Relaxed structures from a DFT study of the reaction BCl3 → BCl2* + Cl* (dissociative adsorption) on bare Rh(111)

They can include metastable forms and reference structures, such as a clean host or a free molecule. Learned potentials proposed many of the starting structures, and made any amorphous part.

A slab (BCl3Rh64, net moment 0.7 μB), relaxed in r2SCAN+rVV10 with the first 32 atoms held:
68
Lattice="10.7142 0 0 -5.3571 9.2788 0 0 0 22.5" pbc="T T F"
Rh 0 1.546 6
Rh 2.679 1.546 6
Rh 5.357 1.546 6
Rh 8.036 1.546 6
Rh -1.339 3.866 6
Rh 1.339 3.866 6
Rh 4.018 3.866 6
Rh 6.696 3.866 6
Rh -2.679 6.186 6
Rh 0 6.186 6
Rh 2.679 6.186 6
Rh 5.357 6.186 6
Rh -4.018 8.506 6
Rh -1.339 8.506 6
Rh 1.339 8.506 6
Rh 4.018 8.506 6
Rh 1.339 0.773 8.187
Rh 4.018 0.773 8.187
Rh 6.696 0.773 8.187
Rh 9.375 0.773 8.187
Rh 0 3.093 8.187
Rh 2.679 3.093 8.187
Rh 5.357 3.093 8.187
Rh 8.036 3.093 8.187
Rh -1.339 5.413 8.187
Rh 1.339 5.413 8.187
Rh 4.018 5.413 8.187
Rh 6.696 5.413 8.187
Rh -2.679 7.732 8.187
Rh 0 7.732 8.187
Rh 2.679 7.732 8.187
Rh 5.357 7.732 8.187
Rh 0.002 0.002 10.332
Rh 2.684 0.009 10.344
Rh 5.351 0.009 10.345
Rh 8.032 0.001 10.331
Rh 1.351 2.319 10.346
Rh 6.685 2.32 10.345
Rh 9.374 2.317 10.336
Rh 0.006 4.636 10.331
Rh 2.685 4.63 10.346
Rh 5.352 4.63 10.345
Rh 8.03 4.636 10.331
Rh -1.339 6.965 10.331
Rh 1.341 6.961 10.336
Rh 4.018 6.957 10.331
Rh 6.694 6.96 10.335
Rh 4.021 2.318 10.395
Rh -0.018 1.547 12.485
Rh 8.053 1.546 12.485
Rh -1.339 3.87 12.492
Rh 1.305 3.886 12.483
Rh 6.732 3.886 12.482
Rh -2.674 6.183 12.492
Rh -0.003 6.183 12.492
Rh 2.67 6.202 12.485
Rh 5.367 6.202 12.485
Rh -4.028 8.489 12.484
Rh -1.34 8.465 12.482
Rh 1.348 8.49 12.485
Rh 4.018 8.506 12.494
Rh 2.645 1.528 12.596
Rh 5.384 1.531 12.619
Rh 4.017 3.905 12.596
B 4.064 2.29 14.304
Cl 2.536 1.409 15.009
Cl 5.604 1.404 15.02
Cl 4.066 4.055 15.009

A slab (BCl3Rh64, net moment 1.2 μB), relaxed in r2SCAN+rVV10 with the first 32 atoms held:
68
Lattice="10.7142 0 0 -5.3571 9.2788 0 0 0 22.5" pbc="T T F"
Rh 0 1.546 6
Rh 2.679 1.546 6
Rh 5.357 1.546 6
Rh 8.036 1.546 6
Rh -1.339 3.866 6
Rh 1.339 3.866 6
Rh 4.018 3.866 6
Rh 6.696 3.866 6
Rh -2.679 6.186 6
Rh 0 6.186 6
Rh 2.679 6.186 6
Rh 5.357 6.186 6
Rh -4.018 8.506 6
Rh -1.339 8.506 6
Rh 1.339 8.506 6
Rh 4.018 8.506 6
Rh 1.339 0.773 8.187
Rh 4.018 0.773 8.187
Rh 6.696 0.773 8.187
Rh 9.375 0.773 8.187
Rh 0 3.093 8.187
Rh 2.679 3.093 8.187
Rh 5.357 3.093 8.187
Rh 8.036 3.093 8.187
Rh -1.339 5.413 8.187
Rh 1.339 5.413 8.187
Rh 4.018 5.413 8.187
Rh 6.696 5.413 8.187
Rh -2.679 7.732 8.187
Rh 0 7.732 8.187
Rh 2.679 7.732 8.187
Rh 5.357 7.732 8.187
Rh 0 0.003 10.335
Rh 2.682 0.004 10.339
Rh 5.354 0.002 10.33
Rh 8.03 0.003 10.338
Rh 6.693 2.321 10.329
Rh 9.373 2.317 10.344
Rh 0.009 4.633 10.338
Rh 5.355 4.634 10.34
Rh 8.029 4.631 10.345
Rh -4.018 6.959 10.335
Rh -1.335 6.969 10.345
Rh 1.341 6.962 10.344
Rh 4.016 6.958 10.335
Rh 1.36 2.311 10.369
Rh 4.023 2.317 10.351
Rh 2.696 4.626 10.369
Rh -0.021 1.549 12.496
Rh 8.029 1.544 12.501
Rh -1.338 3.869 12.498
Rh 1.322 3.877 12.498
Rh 6.714 3.876 12.496
Rh -2.673 6.183 12.494
Rh -0.002 6.183 12.497
Rh 2.666 6.203 12.496
Rh 5.362 6.208 12.483
Rh -4.035 8.49 12.483
Rh -1.339 8.485 12.496
Rh 1.338 8.513 12.501
Rh 4.012 8.509 12.493
Rh 2.651 1.525 12.558
Rh 5.351 1.55 12.557
Rh 4.023 3.901 12.558
B 4.93 1.793 14.566
Cl 3.185 1.045 14.887
Cl 4.706 3.679 14.886
Cl 6.179 1.072 15.641

A slab (BCl3Rh64, net moment 1.5 μB), relaxed in r2SCAN+rVV10 with the first 32 atoms held:
68
Lattice="10.7142 0 0 -5.3571 9.2788 0 0 0 22.5" pbc="T T F"
Rh 0 1.546 6
Rh 2.679 1.546 6
Rh 5.357 1.546 6
Rh 8.036 1.546 6
Rh -1.339 3.866 6
Rh 1.339 3.866 6
Rh 4.018 3.866 6
Rh 6.696 3.866 6
Rh -2.679 6.186 6
Rh 0 6.186 6
Rh 2.679 6.186 6
Rh 5.357 6.186 6
Rh -4.018 8.506 6
Rh -1.339 8.506 6
Rh 1.339 8.506 6
Rh 4.018 8.506 6
Rh 1.339 0.773 8.187
Rh 4.018 0.773 8.187
Rh 6.696 0.773 8.187
Rh 9.375 0.773 8.187
Rh 0 3.093 8.187
Rh 2.679 3.093 8.187
Rh 5.357 3.093 8.187
Rh 8.036 3.093 8.187
Rh -1.339 5.413 8.187
Rh 1.339 5.413 8.187
Rh 4.018 5.413 8.187
Rh 6.696 5.413 8.187
Rh -2.679 7.732 8.187
Rh 0 7.732 8.187
Rh 2.679 7.732 8.187
Rh 5.357 7.732 8.187
Rh 0.001 0 10.34
Rh -1.337 2.316 10.34
Rh 4.015 2.326 10.316
Rh 6.704 2.319 10.316
Rh 0 4.639 10.337
Rh 2.68 4.643 10.34
Rh -4.018 6.958 10.34
Rh -1.343 6.959 10.34
Rh 4.017 6.96 10.34
Rh -0.004 9.273 10.316
Rh 2.683 0.009 10.352
Rh 1.361 2.31 10.372
Rh 5.363 4.631 10.352
Rh 8.017 4.626 10.372
Rh 1.337 6.982 10.372
Rh 2.669 9.278 10.352
Rh 5.357 1.546 12.434
Rh 0.005 1.546 12.499
Rh 8.07 1.55 12.478
Rh -1.327 3.868 12.498
Rh 1.332 3.876 12.498
Rh 3.998 3.894 12.478
Rh -2.681 6.182 12.499
Rh -0.005 6.174 12.498
Rh 2.677 6.19 12.499
Rh 5.357 6.194 12.495
Rh -4.025 8.501 12.495
Rh -1.354 8.474 12.478
Rh 4.026 8.501 12.495
Rh 2.697 1.553 12.598
Rh 6.693 3.847 12.598
Rh 1.324 8.518 12.601
B 5.359 1.545 14.457
Cl 3.556 1.515 15.002
Cl 6.236 3.119 15.003
Cl 0.929 9.274 14.999

A slab (BCl3Rh64, net moment 0.7 μB), relaxed in r2SCAN+rVV10 with the first 32 atoms held:
68
Lattice="10.7142 0 0 -5.3571 9.2788 0 0 0 22.5" pbc="T T F"
Rh 0 1.546 6
Rh 2.679 1.546 6
Rh 5.357 1.546 6
Rh 8.036 1.546 6
Rh -1.339 3.866 6
Rh 1.339 3.866 6
Rh 4.018 3.866 6
Rh 6.696 3.866 6
Rh -2.679 6.186 6
Rh 0 6.186 6
Rh 2.679 6.186 6
Rh 5.357 6.186 6
Rh -4.018 8.506 6
Rh -1.339 8.506 6
Rh 1.339 8.506 6
Rh 4.018 8.506 6
Rh 1.339 0.773 8.187
Rh 4.018 0.773 8.187
Rh 6.696 0.773 8.187
Rh 9.375 0.773 8.187
Rh 0 3.093 8.187
Rh 2.679 3.093 8.187
Rh 5.357 3.093 8.187
Rh 8.036 3.093 8.187
Rh -1.339 5.413 8.187
Rh 1.339 5.413 8.187
Rh 4.018 5.413 8.187
Rh 6.696 5.413 8.187
Rh -2.679 7.732 8.187
Rh 0 7.732 8.187
Rh 2.679 7.732 8.187
Rh 5.357 7.732 8.187
Rh 0 0 10.332
Rh 2.681 0.006 10.333
Rh 8.033 0.006 10.333
Rh 1.346 2.319 10.33
Rh 9.369 2.319 10.33
Rh 0.001 4.638 10.33
Rh 2.686 4.635 10.341
Rh 8.03 4.636 10.34
Rh -1.341 6.965 10.335
Rh 1.341 6.964 10.335
Rh 4.022 6.954 10.333
Rh 6.693 6.955 10.333
Rh 0 9.278 10.329
Rh 4.034 2.315 10.377
Rh 6.682 2.315 10.376
Rh 5.358 4.625 10.377
Rh 0 1.545 12.492
Rh 2.639 1.527 12.487
Rh 8.074 1.528 12.487
Rh -1.317 3.872 12.48
Rh 1.316 3.872 12.481
Rh -2.669 6.205 12.484
Rh 0 6.189 12.494
Rh 2.668 6.205 12.485
Rh 5.357 6.223 12.49
Rh -4.022 8.507 12.493
Rh -1.349 8.497 12.483
Rh 1.348 8.497 12.484
Rh 4.022 8.507 12.493
Rh 3.978 3.895 12.564
Rh 6.734 3.894 12.562
Rh 5.355 1.544 12.672
B 5.363 2.788 14.409
Cl 3.849 3.703 14.999
Cl 6.878 3.699 15
Cl 5.361 1.007 15.067

A slab (BCl3Rh64, net moment 2 μB), relaxed in r2SCAN+rVV10 with the first 32 atoms held:
68
Lattice="10.7142 0 0 -5.3571 9.2788 0 0 0 22.5" pbc="T T F"
Rh 0 1.546 6
Rh 2.679 1.546 6
Rh 5.357 1.546 6
Rh 8.036 1.546 6
Rh -1.339 3.866 6
Rh 1.339 3.866 6
Rh 4.018 3.866 6
Rh 6.696 3.866 6
Rh -2.679 6.186 6
Rh 0 6.186 6
Rh 2.679 6.186 6
Rh 5.357 6.186 6
Rh -4.018 8.506 6
Rh -1.339 8.506 6
Rh 1.339 8.506 6
Rh 4.018 8.506 6
Rh 1.339 0.773 8.187
Rh 4.018 0.773 8.187
Rh 6.696 0.773 8.187
Rh 9.375 0.773 8.187
Rh 0 3.093 8.187
Rh 2.679 3.093 8.187
Rh 5.357 3.093 8.187
Rh 8.036 3.093 8.187
Rh -1.339 5.413 8.187
Rh 1.339 5.413 8.187
Rh 4.018 5.413 8.187
Rh 6.696 5.413 8.187
Rh -2.679 7.732 8.187
Rh 0 7.732 8.187
Rh 2.679 7.732 8.187
Rh 5.357 7.732 8.187
Rh -0.001 0.003 10.338
Rh 2.683 0.003 10.34
Rh 5.347 0.007 10.337
Rh 4.016 2.313 10.339
Rh 6.708 2.321 10.316
Rh 9.372 2.319 10.334
Rh -2.678 4.637 10.337
Rh 2.678 4.64 10.332
Rh -1.335 6.947 10.311
Rh -4.014 6.962 10.337
Rh 4.015 6.962 10.331
Rh 8.017 0.012 10.389
Rh 1.351 2.311 10.366
Rh -0.015 4.633 10.365
Rh 5.371 4.626 10.364
Rh 1.336 6.977 10.357
Rh 0.015 1.533 12.491
Rh 8.041 1.519 12.515
Rh 5.333 1.562 12.517
Rh -1.308 3.895 12.527
Rh 1.344 3.88 12.493
Rh 4.004 3.889 12.492
Rh 6.654 3.886 12.523
Rh -2.68 6.227 12.488
Rh -0.004 6.187 12.486
Rh 2.68 6.182 12.49
Rh 5.347 6.196 12.491
Rh -4.036 8.498 12.494
Rh -1.368 8.491 12.53
Rh 4.025 8.495 12.494
Rh 2.656 1.562 12.579
Rh 1.343 8.49 12.585
B 4.646 0.404 14.089
Cl 8.037 3.107 14.366
Cl 0.686 8.894 15.025
Cl 3.323 1.175 15.108

A slab (BCl3Rh64, net moment 2 μB), relaxed in r2SCAN+rVV10 with the first 32 atoms held:
68
Lattice="10.7142 0 0 -5.3571 9.2788 0 0 0 22.5" pbc="T T F"
Rh 0 1.546 6
Rh 2.679 1.546 6
Rh 5.357 1.546 6
Rh 8.036 1.546 6
Rh -1.339 3.866 6
Rh 1.339 3.866 6
Rh 4.018 3.866 6
Rh 6.696 3.866 6
Rh -2.679 6.186 6
Rh 0 6.186 6
Rh 2.679 6.186 6
Rh 5.357 6.186 6
Rh -4.018 8.506 6
Rh -1.339 8.506 6
Rh 1.339 8.506 6
Rh 4.018 8.506 6
Rh 1.339 0.773 8.187
Rh 4.018 0.773 8.187
Rh 6.696 0.773 8.187
Rh 9.375 0.773 8.187
Rh 0 3.093 8.187
Rh 2.679 3.093 8.187
Rh 5.357 3.093 8.187
Rh 8.036 3.093 8.187
Rh -1.339 5.413 8.187
Rh 1.339 5.413 8.187
Rh 4.018 5.413 8.187
Rh 6.696 5.413 8.187
Rh -2.679 7.732 8.187
Rh 0 7.732 8.187
Rh 2.679 7.732 8.187
Rh 5.357 7.732 8.187
Rh 0.001 0.004 10.339
Rh 5.367 0.007 10.337
Rh 8.032 0.004 10.34
Rh 1.342 2.319 10.334
Rh 4.006 2.321 10.316
Rh 6.698 2.313 10.338
Rh -2.678 4.64 10.333
Rh 2.678 4.637 10.337
Rh 1.335 6.947 10.31
Rh -4.015 6.962 10.33
Rh 4.014 6.962 10.337
Rh 2.696 0.013 10.388
Rh 9.362 2.31 10.366
Rh 0.015 4.632 10.366
Rh 5.343 4.626 10.364
Rh -1.336 6.976 10.357
Rh -0.014 1.532 12.492
Rh 2.673 1.518 12.516
Rh 5.38 1.563 12.517
Rh -1.344 3.881 12.495
Rh 1.308 3.895 12.527
Rh 4.06 3.886 12.522
Rh 6.71 3.891 12.492
Rh -2.68 6.183 12.491
Rh 0.002 6.187 12.486
Rh 2.679 6.227 12.489
Rh 5.367 6.196 12.491
Rh -4.024 8.495 12.495
Rh 1.367 8.49 12.53
Rh 4.037 8.496 12.494
Rh 8.058 1.562 12.582
Rh -1.342 8.49 12.584
B 6.066 0.403 14.086
Cl 2.676 3.106 14.366
Cl -0.68 8.9 15.035
Cl 7.402 1.181 15.092
